Relaxed point defects in Gd3InSi (I4/mcm)

Each is one defect in a periodic cell, named by the atoms that it adds and removes. Nearby atoms may have rearranged, and its site needn't be the most stable one. Unless it was free, the lattice is the bulk crystal's, which may come from another functional.

One In vacancy (Gd48In15Si16, net moment 1.3 μB), relaxed in r2SCAN:
79
Lattice="0 11.7486 0 11.7486 11.7486 0 0 23.4972 -15.5137" pbc="T T T"
Si 1.429 27.961 -15.498
Gd 1.929 31.301 -15.468
Gd 9.922 39.294 -15.484
Si 10.338 42.549 -15.498
Gd 3.657 28.528 -13.578
Gd 10.906 33.028 -13.578
Gd 0.781 25.796 -13.49
Gd 8.173 30.152 -13.49
Gd 9.442 36.065 -13.489
Gd 6.693 38.813 -13.489
Gd 5.029 31.659 -13.447
Gd 2.288 34.401 -13.447
Gd 0.152 29.524 -13.253
Gd 5.854 35.225 -13.326
In 3.833 25.522 -12.352
In 7.899 33.204 -12.352
In 9.782 39.154 -12.328
Si 5.857 29.36 -11.66
Si 11.737 35.229 -11.66
In 3.836 21.459 -10.95
In 2.032 27.399 -10.974
In 9.776 31.403 -10.974
In 7.934 25.557 -10.927
Gd 0.811 21.126 -9.885
Gd 5.897 23.519 -9.923
Gd 11.661 29.284 -9.85
Gd 3.503 30.182 -9.885
Gd 2.297 24.262 -9.823
Gd 5.077 27.096 -9.79
Gd 8.12 28.599 -9.768
Gd 6.639 31.668 -9.823
Gd 9.473 34.449 -9.79
Gd 10.976 37.492 -9.768
Gd 1.944 15.705 -7.761
Si 5.798 17.654 -7.777
Si 1.426 19.049 -7.778
Gd 3.95 21.573 -7.782
Si 7.326 22.045 -7.764
Si 0.031 23.421 -7.777
Si 4.422 24.949 -7.764
Gd 7.784 25.407 -7.753
Gd 9.831 31.315 -7.761
Si 10.246 27.868 -7.729
Gd 2.286 12.523 -5.735
Gd 5.088 15.333 -5.727
Gd 8.143 16.84 -5.725
Gd 3.566 18.401 -5.728
Gd 6.648 19.909 -5.735
Gd 0.779 21.188 -5.728
Gd 9.458 22.711 -5.727
Gd 10.966 25.766 -5.725
Gd 5.875 23.497 -5.602
Gd 11.731 29.354 -5.606
In 2.032 15.592 -4.589
In 9.718 19.655 -4.589
In 3.842 21.465 -4.593
In 7.906 25.529 -4.569
Si 5.87 17.612 -3.877
Si 11.738 23.493 -3.877
In 2.046 7.92 -3.154
In 3.836 13.78 -3.178
In 9.719 15.594 -3.155
In 7.906 21.458 -3.178
Gd 0.025 5.9 -2.178
Gd 5.862 11.736 -2.196
Gd 2.277 10.973 -2.036
Gd 9.459 12.532 -2.01
Gd 0.778 14.063 -2.035
Gd 6.658 15.333 -2.01
Gd 3.586 16.834 -2.028
Gd 8.189 18.401 -2.035
Gd 5.098 19.9 -2.036
Gd 10.96 21.209 -2.028
Gd 7.709 9.834 -0.009
Si 4.412 10.286 0.001
Si 0.042 11.797 -0.007
Si 7.281 13.156 -0.003
Gd 3.96 13.583 -0.009
Si 5.923 17.665 -0.007
